Relaxed crystal structures

Be2MnF6 (I-42m), relaxed in r2SCAN+U:
{"group": "I-42m", "cell": {"a": 8.955, "c": 9.617}, "sites": [["Mn", "4d", 0, 0.5, 0.25], ["Be", "8g", 0.7678, 0, 0.5], ["F", "8i", 0.3679, 0.3679, 0.9522], ["F", "16j", 0.1692, 0.4508, 0.123]]}

MnGe2F6 (P42/m), relaxed in r2SCAN+U:
{"group": "P4_2/m", "cell": {"a": 8.195, "c": 5.723}, "sites": [["Mn", "2c", 0, 0.5, 0], ["Ge", "4j", 0.0821, 0.2339, 0.5], ["F", "4j", 0.2944, 0.1566, 0.5], ["F", "8k", 0.1331, 0.3833, 0.2696]]}

MnSn2F6 (P42/m), relaxed in r2SCAN+U:
{"group": "P4_2/m", "cell": {"a": 8.243, "c": 6.01}, "sites": [["Mn", "2c", 0, 0.5, 0], ["Sn", "4j", 0.0551, 0.2438, 0.5], ["F", "4j", 0.2771, 0.1298, 0.5], ["F", "8k", 0.1374, 0.3999, 0.2639]]}

MnHfF6 (Cmcm), relaxed in r2SCAN+U:
{"group": "Cmcm", "cell": {"a": 6.165, "b": 12.025, "c": 8.207}, "sites": [["Mn", "4c", 0, 0.1415, 0.25], ["Hf", "4c", 0, 0.8658, 0.25], ["F", "8f", 0, 0.1409, 0.5062], ["F", "8g", 0.2053, 0.9952, 0.25], ["F", "8g", 0.2445, 0.7562, 0.25]]}

MnNbF6 (P-1), relaxed in r2SCAN+U:
{"group": "P-1", "cell": {"a": 5.234, "b": 5.318, "c": 5.592, "alpha": 64.2, "beta": 64.62, "gamma": 62.21}, "sites": [["Mn", "1a", 0, 0, 0], ["Nb", "1h", 0.5, 0.5, 0.5], ["F", "2i", 0.1556, 0.3659, 0.7415], ["F", "2i", 0.2593, 0.862, 0.2635], ["F", "2i", 0.3628, 0.7396, 0.7525]]}

MnScF6 (C2/m), relaxed in r2SCAN+U:
{"group": "C2/m", "cell": {"a": 12.798, "b": 7.621, "c": 7.451, "beta": 124.35}, "sites": [["Mn", "2a", 0, 0, 0], ["Mn", "2c", 0, 0, 0.5], ["Sc", "4e", 0.25, 0.25, 0], ["F", "4i", 0.0569, 0, 0.3238], ["F", "4i", 0.3125, 0, 0.0591], ["F", "8j", 0.1185, 0.1723, 0.0606], ["F", "8j", 0.1271, 0.1827, 0.6913]]}

MnScF6 (C2/m), relaxed in r2SCAN:
{"group": "C2/m", "cell": {"a": 12.782, "b": 7.618, "c": 7.436, "beta": 124.35}, "sites": [["Mn", "2a", 0, 0, 0], ["Mn", "2c", 0, 0, 0.5], ["Sc", "4e", 0.25, 0.25, 0], ["F", "4i", 0.0558, 0, 0.3218], ["F", "4i", 0.3128, 0, 0.0595], ["F", "8j", 0.1183, 0.1719, 0.0609], ["F", "8j", 0.1273, 0.1825, 0.6907]]}
